Relaxed surfaces of Ti4WIr3 (Im-3m)

Miller indices refer to the conventional cell with roughly a = 6.2 Å. A slab's termination, or an adsorbate's site, needn't be the most stable one. Unless it was free, the lattice is the bulk crystal's, which may come from another functional.

A (110) slab (9 Ir, 12 Ti and 3 W atoms, net moment 1 μB), relaxed in r2SCAN with the first 8 atoms held:
24
Lattice="5.3805 0 0 -1.7935 5.0728 0 0 0 25.7229" pbc="T T F"
Ti 0.897 1.268 11.763
Ir 3.587 1.268 11.763
Ir 0 3.805 11.763
Ti 2.69 3.805 11.763
W 0 0 13.96
Ti 2.69 0 13.96
Ti -0.897 2.536 13.96
Ir 1.794 2.536 13.96
Ti 0.912 1.29 7.303
Ti 2.675 3.783 7.303
Ir 3.555 1.291 7.524
Ir 0.032 3.782 7.524
Ti 2.69 0 9.526
Ti -0.897 2.536 9.526
Ir 0 0 9.576
W 1.794 2.536 9.592
Ir 3.569 1.281 16.143
Ir 0.018 3.792 16.143
Ti 0.891 1.26 16.191
Ti 2.696 3.812 16.191
Ir 0 0 18.188
W 1.794 2.536 18.266
Ti 2.69 0 18.415
Ti -0.897 2.536 18.415

A (211) slab (15 Ir, 20 Ti and 5 W atoms, net moment 1 μB), relaxed in r2SCAN with the first 16 atoms held:
40
Lattice="5.3805 0 0 0 8.7864 0 0 0 26.1538" pbc="T T F"
Ir 0 0 11.175
Ti 2.69 0 11.175
W 0 4.393 11.175
Ti 2.69 4.393 11.175
Ti 0.897 2.197 12.443
Ir 3.587 2.197 12.443
Ti 0.897 6.59 12.443
Ir 3.587 6.59 12.443
W 1.794 0 13.711
Ti 4.484 0 13.711
Ir 1.794 4.393 13.711
Ti 4.484 4.393 13.711
Ir 0 2.197 14.979
Ti 2.69 2.197 14.979
Ir 0 6.59 14.979
Ti 2.69 6.59 14.979
Ti 2.617 2.222 7.422
Ti 2.617 6.564 7.422
Ir 5.31 2.185 7.628
Ir 5.31 6.601 7.628
Ti 0.901 0 8.491
W 3.52 0 8.599
Ti 0.768 4.393 8.569
Ir 3.403 4.393 8.701
Ir 1.827 2.181 9.937
Ti 4.49 2.19 9.884
Ir 1.827 6.605 9.937
Ti 4.49 6.597 9.884
Ir 3.64 0 16.22
W 3.592 4.393 16.205
Ti 0.929 0 16.277
Ti 0.921 4.393 16.274
Ir 1.949 2.198 17.499
Ir 1.949 6.588 17.499
Ti 4.563 2.207 17.591
Ti 4.563 6.58 17.591
Ir 5.373 4.393 18.524
W 0.146 0 18.619
Ti 2.865 0 18.7
Ti 2.768 4.393 18.665

A (321) slab (21 Ir, 28 Ti and 7 W atoms, net moment 1.1 μB), relaxed in r2SCAN with the first 24 atoms held:
56
Lattice="5.3805 0 0 -1.7935 13.4214 0 0 0 25.533" pbc="T T F"
Ti 0.897 3.355 10.691
Ir 3.587 3.355 10.691
Ir 0 10.066 10.691
Ti 2.69 10.066 10.691
Ir 1.794 0.959 11.521
Ti 4.484 0.959 11.521
Ti 0.897 7.669 11.521
W 3.587 7.669 11.521
Ir 1.794 5.273 12.351
Ti 4.484 5.273 12.351
Ti 0.897 11.983 12.351
Ir 3.587 11.983 12.351
W 0 2.876 13.182
Ti 2.69 2.876 13.182
Ti -0.897 9.587 13.182
Ir 1.794 9.587 13.182
Ti 0.897 0.479 14.012
Ir 3.587 0.479 14.012
Ir 0 7.19 14.012
Ti 2.69 7.19 14.012
Ti 0.897 4.793 14.842
Ir 3.587 4.793 14.842
W 0 11.504 14.842
Ti 2.69 11.504 14.842
Ti 0.868 6.186 7.462
Ti 2.621 12.923 7.49
Ir 3.626 6.102 7.639
Ir 0.046 12.834 7.637
Ti 4.466 3.778 8.155
Ti 0.877 10.508 8.158
W 1.701 3.854 8.271
Ir 3.456 10.61 8.364
Ti 2.634 1.452 8.923
Ti -1.01 8.178 8.901
Ir -0.111 1.421 9.06
Ir 1.676 8.119 9.098
Ti -0.923 12.463 9.844
Ir 0.016 5.749 9.902
Ti 2.699 5.755 9.855
W 1.764 12.465 9.915
Ir 1.864 2.384 15.627
Ir 3.593 9.078 15.63
Ti 4.5 2.398 15.69
Ti 0.903 9.114 15.68
Ir 0.109 0.017 16.469
W 1.828 6.716 16.516
Ti 0.969 13.385 16.604
Ti 4.487 6.664 16.668
Ir 0.046 4.254 17.145
Ir 1.883 10.99 17.149
Ti 2.712 4.355 17.415
Ti -0.829 11.108 17.358
Ir -0.01 8.714 17.866
Ti 1.056 1.937 18.037
W 3.557 2.006 17.996
Ti 2.735 8.664 18.085

A (111) slab (18 Ir, 24 Ti and 6 W atoms), relaxed in r2SCAN with the first 20 atoms held:
48
Lattice="8.7864 0 0 4.3932 7.6092 0 0 0 25.501" pbc="T T F"
W 4.393 2.536 10.957
Ir 8.786 2.536 10.957
Ir 6.59 6.341 10.957
Ir 10.983 6.341 10.957
Ti 0 0 11.854
Ti 4.393 0 11.854
Ti 2.197 3.805 11.854
Ti 6.59 3.805 11.854
Ir 2.197 1.268 12.751
Ir 6.59 1.268 12.751
Ir 4.393 5.073 12.751
W 8.786 5.073 12.751
Ti 4.393 2.536 13.647
Ti 8.786 2.536 13.647
Ti 6.59 6.341 13.647
Ti 10.983 6.341 13.647
W 0 0 14.544
Ir 4.393 0 14.544
Ir 2.197 3.805 14.544
Ir 6.59 3.805 14.544
Ir 6.773 1.162 7.777
Ti 8.798 2.623 8.321
Ti 10.914 6.287 8.321
Ti 4.402 2.531 8.413
Ti 6.59 6.341 8.364
W 4.419 7.595 9.17
Ir 10.969 3.813 9.288
Ir 6.58 3.852 9.262
Ir 8.741 7.594 9.262
Ti 2.168 1.269 9.937
Ti 4.378 5.097 9.937
Ti 8.772 5.081 9.999
Ti 6.587 1.27 10.091
Ti 8.78 5.076 15.445
Ti 2.189 1.257 15.451
Ti 6.591 1.268 15.539
Ti 4.399 5.085 15.451
W 4.407 2.529 16.321
Ir 8.743 2.512 16.302
Ir 6.59 6.341 16.32
Ir 10.982 6.391 16.302
Ti 0 0 17.147
Ti 4.511 0.059 17.258
Ti 6.597 3.673 17.258
Ti 2.198 3.804 17.258
Ir 2.345 1.308 17.796
Ir 4.433 4.925 17.796
W 8.524 5.224 17.822
